Relaxed surfaces of Zr2I7Rb3 (C2/c)

Miller indices refer to the conventional cell with roughly a = 10.2 Å, b = 10.2 Å, c = 36.9 Å, beta = 96.6°. A slab's termination, or an adsorbate's site, needn't be the most stable one. Unless it was free, the lattice is the bulk crystal's, which may come from another functional.

A (22-1) slab (112 I, 48 Rb and 32 Zr atoms), relaxed in r2SCAN+rVV10 with the first 120 atoms held:
192
Lattice="7.2415 0 0 1.1959 73.0251 0 0 0 34.3322" pbc="T T F"
Zr 1.503 36.453 13.277
Zr 5.123 36.451 13.28
Rb 3.32 27.302 13.541
I 6.94 27.308 13.531
I 3.316 30.919 13.484
Rb 6.937 30.968 13.452
Rb 3.907 63.826 13.53
I 7.528 63.82 13.541
I 3.911 67.448 13.469
Rb 7.531 67.473 13.496
Rb 6.959 23.647 13.594
I 3.321 23.68 13.597
I 3.905 60.209 13.593
Rb 7.513 60.168 13.597
I 6.322 15.987 13.716
Zr 4.416 18.203 13.686
I 1.497 19.819 13.659
I 3.301 52.498 13.729
Zr 1.396 54.714 13.685
I 5.755 56.313 13.661
I 0.907 1.549 13.992
I 4.525 1.568 13.952
I 3.307 38.641 13.961
I 6.94 38.639 13.963
I 1.497 34.268 15.219
I 5.13 34.266 15.221
I 3.912 71.339 15.231
I 7.531 71.357 15.191
I 2.682 16.594 15.521
Zr 7.041 18.192 15.498
I 5.136 20.409 15.454
I 6.941 53.087 15.524
Zr 4.021 54.703 15.496
I 2.115 56.92 15.466
I 0.909 9.086 15.642
Rb 0.924 12.738 15.585
I 4.532 12.697 15.59
Rb 5.118 45.605 15.642
I 5.116 49.226 15.586
Rb 1.478 49.259 15.589
Rb 0.906 5.433 15.687
I 4.526 5.459 15.713
Rb 4.53 9.08 15.652
Rb 1.5 41.938 15.731
I 5.121 41.987 15.699
I 1.497 45.599 15.652
Zr 3.314 36.455 15.902
Zr 6.934 36.454 15.905
Zr 0.904 -0.002 16.901
Zr 4.526 0 16.898
Rb 3.313 31.02 17.116
I 6.934 30.995 17.09
Rb 3.914 67.54 17.072
I 7.535 67.491 17.104
Rb 3.295 23.715 17.217
I 6.928 23.756 17.213
I 3.309 27.367 17.161
Rb 6.93 27.373 17.151
Rb 3.936 60.219 17.214
I 7.54 60.252 17.217
I 3.918 63.88 17.151
Rb 7.538 63.874 17.161
I 6.324 16.044 17.349
Zr 4.419 18.261 17.305
I 1.537 19.859 17.282
I 3.3 52.559 17.336
Zr 1.394 54.775 17.307
I 5.715 56.391 17.279
I 2.722 2.186 17.583
I 6.33 2.187 17.582
I 1.502 38.139 17.572
I 5.125 38.121 17.612
I 3.312 34.904 18.811
I 2.108 70.838 18.842
I 5.716 70.839 18.84
I 6.935 34.886 18.851
I 2.722 16.634 19.144
Zr 7.044 18.25 19.117
I 5.138 20.467 19.087
I 6.901 53.166 19.142
Zr 4.018 54.764 19.118
I 2.113 56.981 19.074
I 0.897 12.773 19.206
Rb 4.501 12.806 19.209
I 1.51 49.269 19.21
Rb 5.143 49.31 19.206
I 0.902 5.534 19.319
I 4.52 9.146 19.272
Rb 0.899 9.151 19.262
I 1.504 42.031 19.334
Rb 5.125 42.005 19.307
Rb 1.507 45.652 19.272
I 5.128 45.658 19.262
Rb 4.523 5.485 19.351
Zr 2.715 0 19.526
Zr 6.337 0.002 19.523
Zr 1.504 36.571 20.518
Zr 5.123 36.57 20.521
I 3.317 31.038 20.725
Rb 6.937 31.087 20.693
I 3.911 67.566 20.71
Rb 7.532 67.592 20.736
I 3.322 23.799 20.837
Rb 6.959 23.766 20.834
Rb 3.32 27.421 20.782
I 6.94 27.426 20.771
I 3.905 60.328 20.834
Rb 7.514 60.287 20.838
Rb 3.907 63.945 20.771
I 7.528 63.939 20.781
Zr 4.416 18.322 20.927
I 1.497 19.938 20.899
Zr 1.397 54.833 20.925
I 5.755 56.431 20.902
I 6.322 16.105 20.957
I 3.302 52.616 20.969
I 0.907 1.668 21.233
I 4.525 1.686 21.192
I 3.307 38.759 21.202
I 6.94 38.757 21.204
I 3.913 72.145 7.697
I 7.537 71.252 8.183
I 1.378 45.466 8.332
I 4.962 49.123 8.341
Rb 4.999 45.478 8.378
Rb 1.343 49.033 8.377
I 5.023 41.843 8.479
Rb 1.403 41.885 8.501
I 6.263 16.294 9.683
I 1.806 19.483 9.718
I 6.907 30.864 9.842
I 3.266 27.187 9.872
Rb 6.887 27.239 9.904
Rb 3.286 30.799 9.908
Zr 2.085 72.792 9.893
Zr 5.743 72.789 9.89
Rb 3.208 23.549 10.01
I 6.85 23.631 9.958
I 2.724 1.992 10.445
I 6.336 1.969 10.395
Zr 4.317 18.117 10.556
I 3.315 35.966 11.02
I 6.933 34.875 11.61
I 2.105 70.608 11.749
I 5.722 70.606 11.749
I 5.315 20.423 11.803
I 0.845 12.624 11.943
I 2.601 16.302 11.857
Zr 7.056 18.105 11.872
I 1.294 49.273 11.942
Rb 0.859 9.017 12.02
I 4.479 9.011 11.972
Rb 4.473 12.639 11.99
Rb 1.38 45.598 12.008
I 5 45.593 11.998
Rb 4.929 49.227 11.957
I 0.844 5.41 12.065
I 1.408 41.941 12.073
Rb 5.026 41.965 12.074
Rb 4.466 5.387 12.15
Zr 3.915 72.819 12.431
Zr 7.532 72.822 12.444
Zr 7.055 18.332 22.41
I 1.494 34.332 22.426
I 5.123 34.354 22.49
Rb 1.07 12.924 22.793
I 4.674 12.893 22.834
Zr 4.051 54.793 22.794
I 2.11 57.02 22.772
Rb 0.955 5.653 22.886
I 0.988 9.288 22.929
Rb 4.608 9.259 22.897
I 6.853 53.233 22.885
I 4.576 5.637 22.962
Zr 3.328 36.546 23.049
I 5.105 20.226 23.09
Zr 6.916 36.549 23.052
I 2.386 16.963 23.161
Rb 3.924 67.521 24.302
I 7.545 67.672 24.32
Rb 3.955 60.328 24.434
Rb 7.555 64.024 24.402
I 7.583 60.422 24.479
I 3.935 63.95 24.453
Zr 1.38 54.914 24.61
I 5.839 56.743 24.595
I 3.101 52.577 24.678
I 5.12 38.06 24.781
I 1.502 37.111 25.271
Zr 4.159 54.891 25.894
I 6.688 53.625 26.796
I 2.22 56.717 26.777

A (310) slab (112 I, 48 Rb and 32 Zr atoms), relaxed in r2SCAN+rVV10 with the first 96 atoms held:
192
Lattice="16.1923 0 0 -1.3519 36.7322 0 0 0 31.6979" pbc="T T F"
I 2.686 1.977 12.744
I -0.8 35.47 12.889
Zr 2.523 18.727 13.04
Zr 10.616 18.729 13.04
Rb 11.623 13.252 13.143
I 3.502 13.229 13.158
I 3.238 31.61 13.294
Rb 11.345 31.645 13.304
I 9.165 2.645 13.507
Zr 11.11 0.462 13.577
Rb 3.506 9.629 13.56
I 11.611 9.623 13.556
I 0.816 21.024 13.636
I 8.916 21.027 13.648
Zr 5.079 0.43 13.663
I 4.883 20.449 13.696
I 12.945 20.471 13.713
Rb 3.234 28.01 13.694
I 11.339 28.004 13.69
I 5.664 34.983 13.742
I 3.51 6.034 13.96
Rb 11.615 5.994 13.974
I 3.23 24.415 14.092
Rb 11.354 24.364 14.083
I 15.656 2.179 14.388
I 12.138 35.626 14.464
Rb 0.247 13.441 14.768
I 8.372 13.39 14.76
Rb -0.013 31.811 14.877
I 8.092 31.771 14.891
I 5.937 2.821 15.109
I 14.849 17.334 15.138
Zr 7.874 0.642 15.189
I 0.263 9.801 15.161
Rb 8.368 9.795 15.157
I 2.686 16.778 15.203
I 10.786 16.781 15.215
I 6.719 17.356 15.156
Zr 1.843 0.611 15.274
I -0.009 28.182 15.295
Rb 8.096 28.176 15.291
I 2.436 35.16 15.344
Rb 0.257 6.16 15.547
I 8.364 6.195 15.557
Rb -0.021 24.553 15.708
I 8.099 24.576 15.693
Zr 0.986 19.076 15.812
Zr 9.078 19.078 15.811
I 12.402 2.335 15.963
I 8.915 35.827 16.107
Zr 4.139 19.086 16.258
Zr 12.239 19.085 16.258
Rb 5.146 13.61 16.362
I 13.218 13.586 16.377
Rb 4.868 32.002 16.523
I 12.953 31.968 16.513
I 2.688 3.003 16.726
Zr 4.633 0.819 16.796
I 5.134 9.98 16.775
Rb 13.221 9.987 16.779
Zr 14.795 0.788 16.881
I 6.468 20.828 16.932
I 14.598 20.807 16.914
I 2.439 21.385 16.867
I 10.531 21.381 16.855
I 4.862 28.361 16.909
Rb 12.949 28.368 16.913
I -0.813 35.341 16.961
Rb 5.138 6.352 17.193
I 13.225 6.391 17.179
Rb 4.877 24.721 17.302
I 12.945 24.772 17.31
I 9.179 2.537 17.606
I 5.661 35.983 17.682
I 1.895 13.748 17.978
Rb 9.963 13.799 17.987
I 1.615 32.129 18.11
Rb 9.702 32.169 18.096
I 15.653 3.179 18.328
Zr 1.397 1 18.407
Rb 1.891 10.152 18.376
I 9.978 10.159 18.38
I 4.309 17.139 18.434
I 12.401 17.135 18.422
I 0.242 17.713 18.374
I 8.372 17.692 18.357
Zr 11.559 0.968 18.493
Rb 1.619 28.533 18.51
I 9.706 28.54 18.514
I 12.152 35.517 18.563
Rb 9.972 6.518 18.766
I 1.887 6.552 18.776
I 1.622 24.934 18.912
Rb 9.694 24.91 18.927
Zr 2.601 19.435 19.03
Zr 10.701 19.434 19.03
I 12.802 1.341 7.954
I 5.096 12.702 8.428
I 15.283 16.512 8.383
I 7.198 16.554 8.363
I 3.136 17.121 8.406
I 11.249 17.194 8.358
I -0.321 35.04 8.534
I 4.826 31.126 8.573
Rb 5.046 9.148 8.776
Rb 4.792 27.584 8.907
Zr 15.028 0.018 9.207
I 4.909 5.575 9.172
I 4.814 24.005 9.292
I 9.225 0.861 9.365
Zr 5.61 18.445 9.714
Zr 13.71 18.438 9.709
Rb 1.899 13.107 9.873
Zr 0.672 18.396 9.894
Zr 8.779 18.424 9.888
Rb 1.646 31.493 10.096
I 1.808 9.477 10.319
I 7.158 20.758 10.332
I 15.26 20.751 10.327
I 15.923 2.455 10.366
I 3.052 20.242 10.394
I 11.164 20.266 10.405
I 1.553 27.792 10.441
Zr 11.791 0.105 10.506
I 12.336 34.636 10.551
Zr 1.445 0.162 10.694
Rb 1.831 5.926 10.783
Rb 1.639 24.202 10.871
I 2.643 35.428 11.169
I 6.131 1.912 11.276
Rb 6.661 12.982 11.523
I 14.809 13.137 11.55
Rb 6.376 31.348 11.686
I 14.555 31.485 11.688
I 12.455 2.528 11.933
I 6.772 9.397 11.942
Rb 14.808 9.541 11.929
I 9.047 16.442 11.933
I 0.963 16.459 11.971
I 4.956 16.915 11.974
I 13.027 16.942 11.988
I 8.97 34.784 12.034
Zr 8.371 0.267 12.124
Zr 14.44 0.396 12.114
I 6.512 27.794 12.07
Rb 14.556 27.876 12.075
Rb 6.618 5.79 12.244
I 14.792 5.926 12.363
Rb 6.363 24.246 12.458
I 14.56 24.259 12.473
Zr 7.351 18.76 12.607
Zr 15.456 18.77 12.612
I 5.729 2.595 19.219
Zr 5.771 19.423 19.231
Zr 13.886 19.431 19.232
I 2.287 36.116 19.229
I 6.771 13.964 19.605
Rb 14.953 13.96 19.552
I 6.488 32.323 19.736
Zr 8.275 1.118 19.785
Rb 14.672 32.23 19.775
Zr 14.204 1.222 19.978
I 12.288 3.452 20.008
Rb 6.78 10.334 19.992
I 14.807 10.429 19.986
Rb 6.5 28.686 20.131
I 14.537 28.65 20.127
I 8.691 35.626 20.157
I 6.813 6.751 20.393
Rb 14.938 6.897 20.381
I 4.166 21.343 20.525
I 12.275 21.376 20.507
I 6.5 25.071 20.478
I 0.142 20.692 20.559
I 8.275 20.666 20.55
Rb 14.703 25.014 20.574
I 0.503 0.258 21.102
Rb 3.525 14.009 21.174
Zr 10.889 1.334 21.341
Rb 3.203 32.496 21.29
I 3.577 10.493 21.614
I 3.312 28.931 21.735
I 8.648 3.004 21.909
Rb 3.551 6.917 21.958
Rb 3.266 25.335 22.09
I 13.164 0.105 22.59
I 0.345 14.376 22.632
I 0.053 32.668 22.852
Rb 0.326 10.786 23.138
Rb 0.055 29.09 23.274
I 0.353 7.224 23.455
I 0.11 25.555 23.641

A (312) slab (112 I, 48 Rb and 32 Zr atoms), relaxed in r2SCAN+rVV10 with the first 105 atoms held:
192
Lattice="16.1923 0 0 1.8864 37.9967 0 0 0 32.0968" pbc="T T F"
I 9.979 12.743 12.622
Rb 1.907 12.764 12.604
I 3.238 31.779 12.754
Rb 11.345 31.815 12.758
I 5.126 5.319 13.067
Rb 13.211 5.284 13.063
I 2.699 1.919 13.197
Rb 6.456 24.335 13.217
I 14.576 24.356 13.198
I 12.138 35.935 13.226
I 1.896 9.257 13.626
Rb 9.983 9.264 13.628
Zr 6.522 37.782 13.644
Zr 16.684 37.765 13.733
Rb 3.234 28.299 13.758
I 11.339 28.292 13.755
I 5.134 17.125 13.878
I 13.196 17.149 13.892
I 1.071 16.592 14.047
I 9.163 16.587 14.036
I 9.163 1.584 14.12
Rb 6.724 13.225 14.173
I 14.849 13.174 14.173
Zr 7.463 18.956 14.247
Zr 15.555 18.957 14.246
I 2.436 35.625 14.173
I 8.092 32.209 14.3
Rb 16.179 32.246 14.28
I 9.987 5.788 14.632
Rb 1.899 5.751 14.652
Zr 2.523 19.04 14.686
Zr 10.616 19.041 14.685
I 15.642 2.372 14.759
I 3.23 24.823 14.759
Rb 11.354 24.772 14.759
I 8.915 36.412 14.812
I 8.916 21.409 14.896
I 17.008 21.404 14.885
I 4.883 20.848 15.04
I 12.945 20.872 15.054
Zr 1.395 0.232 15.199
I 6.74 9.704 15.177
Rb 14.845 9.697 15.174
Zr 11.556 0.215 15.288
Rb 8.096 28.733 15.304
I 16.183 28.74 15.306
I 5.94 2.062 15.706
I 3.502 13.641 15.734
Rb 11.623 13.661 15.715
I 15.38 36.078 15.735
Rb 4.868 32.713 15.869
I 12.953 32.677 15.866
Rb 6.734 6.182 16.175
I 14.841 6.217 16.178
I 12.414 2.817 16.309
Rb 16.171 25.233 16.328
I 8.099 25.254 16.31
I 5.661 36.833 16.338
Rb 3.506 10.161 16.74
I 11.611 10.154 16.737
Zr 8.32 0.666 16.845
Zr 14.351 0.683 16.756
I 4.862 29.19 16.867
Rb 12.949 29.197 16.869
I 6.719 18.046 17.003
I 14.849 18.022 16.99
I 2.686 17.485 17.148
I 2.686 2.482 17.232
I 10.786 17.49 17.159
I 8.372 14.071 17.285
Rb 16.44 14.123 17.285
I 12.152 36.523 17.284
Zr 0.986 19.853 17.358
Zr 9.078 19.855 17.358
Rb 9.702 33.143 17.391
I 17.807 33.106 17.412
I 3.51 6.686 17.743
Rb 11.615 6.649 17.764
Zr 4.139 19.939 17.797
Zr 12.239 19.937 17.797
I 9.165 3.269 17.871
Rb 4.877 25.669 17.871
I 12.945 25.721 17.87
I 2.438 37.31 17.924
I 2.439 22.307 18.007
I 10.531 22.302 17.996
I 14.598 21.746 18.152
I 6.468 21.77 18.166
Zr 11.11 1.13 18.31
Rb 8.368 10.595 18.286
I 16.455 10.602 18.289
Zr 5.079 1.113 18.399
Rb 1.619 29.631 18.415
I 9.706 29.638 18.418
I 15.656 2.959 18.818
I 13.218 14.539 18.845
Rb 5.146 14.559 18.827
I 8.903 36.975 18.847
I 6.476 33.575 18.977
Rb 14.583 33.611 18.981
I 8.364 7.115 19.29
Rb 16.449 7.079 19.286
Rb 9.694 26.131 19.44
I 1.622 26.151 19.422
I 15.376 37.73 19.449
I 11.499 11.318 8.071
I 4.78 30.387 8.237
Rb 11.55 7.897 9.043
Rb 4.815 26.948 9.143
Rb 8.338 11.851 9.547
I 4.877 37.974 9.456
Rb 1.582 30.806 9.686
I 11.509 4.454 10.075
I 4.884 23.509 10.151
I 11.384 16.628 10.324
I 3.254 16.618 10.362
I 8.286 8.378 10.499
I 15.412 15.949 10.493
I 7.342 15.99 10.479
I 1.558 27.334 10.63
I 9.336 35.125 10.601
Zr 7.136 36.929 10.895
I 17.5 37.794 10.916
Rb 13.099 12.306 11.022
I 5.099 12.322 11.109
Rb 6.401 31.181 11.224
I 14.55 31.36 11.21
Zr 5.739 18.135 11.367
Zr 13.818 18.12 11.369
I 6.125 1.549 11.621
Rb 8.377 4.977 11.558
Zr 8.886 18.131 11.637
Zr 16.961 18.116 11.636
I 7.262 20.516 11.648
I 15.339 20.509 11.652
Rb 1.68 23.907 11.668
I 3.119 20.03 11.814
I 11.245 20.039 11.799
Rb 5.097 8.831 12.057
I 13.262 8.793 12.08
I 6.513 27.759 12.212
Rb 14.55 27.864 12.196
Zr 3.864 37.278 12.211
Zr 9.741 37.382 12.37
I 12.537 1.185 12.645
I 5.752 35.096 12.597
I 5.882 3.736 19.496
Zr 1.757 1.448 19.844
Zr 7.824 1.552 19.804
Rb 13.246 11.046 19.847
I 5.086 11.132 19.832
Rb 6.502 30.072 19.989
I 14.537 30.091 19.968
I 8.483 18.863 20.23
I 16.55 18.856 20.245
I 12.197 3.264 20.398
Rb 9.921 14.968 20.381
I 4.34 18.378 20.396
I 12.454 18.384 20.391
Zr 2.716 20.763 20.407
Zr 10.832 20.778 20.407
I 5.632 37.366 20.374
Rb 3.207 33.963 20.5
Zr 5.863 20.758 20.676
Zr 13.975 20.774 20.675
Rb 5.222 7.703 20.813
I 10.068 0.085 20.915
I 13.293 7.583 20.85
I 6.503 26.581 20.933
I 2.494 4.178 20.975
Rb 14.693 26.566 21.02
Zr 14.748 1.873 21.191
Zr 4.405 1.999 21.361
I 10.045 11.538 21.418
I 3.303 30.545 21.546
I 4.26 22.904 21.566
I 12.382 22.945 21.552
I 8.348 22.277 21.682
I 16.41 22.267 21.719
I 6.718 15.378 21.894
I 2.166 37.693 21.901
I 16.189 34.375 22.02
Rb 10.035 8.044 22.344
Rb 3.27 27.053 22.489
I 6.964 1.435 22.623
Zr 1.158 2.285 22.645
Rb 6.792 11.932 22.899
I 15.14 4.064 22.998
Rb 16.228 30.926 23.022
I 6.835 8.492 23.806
I 16.299 27.516 23.983
I 3.404 1.234 24.099
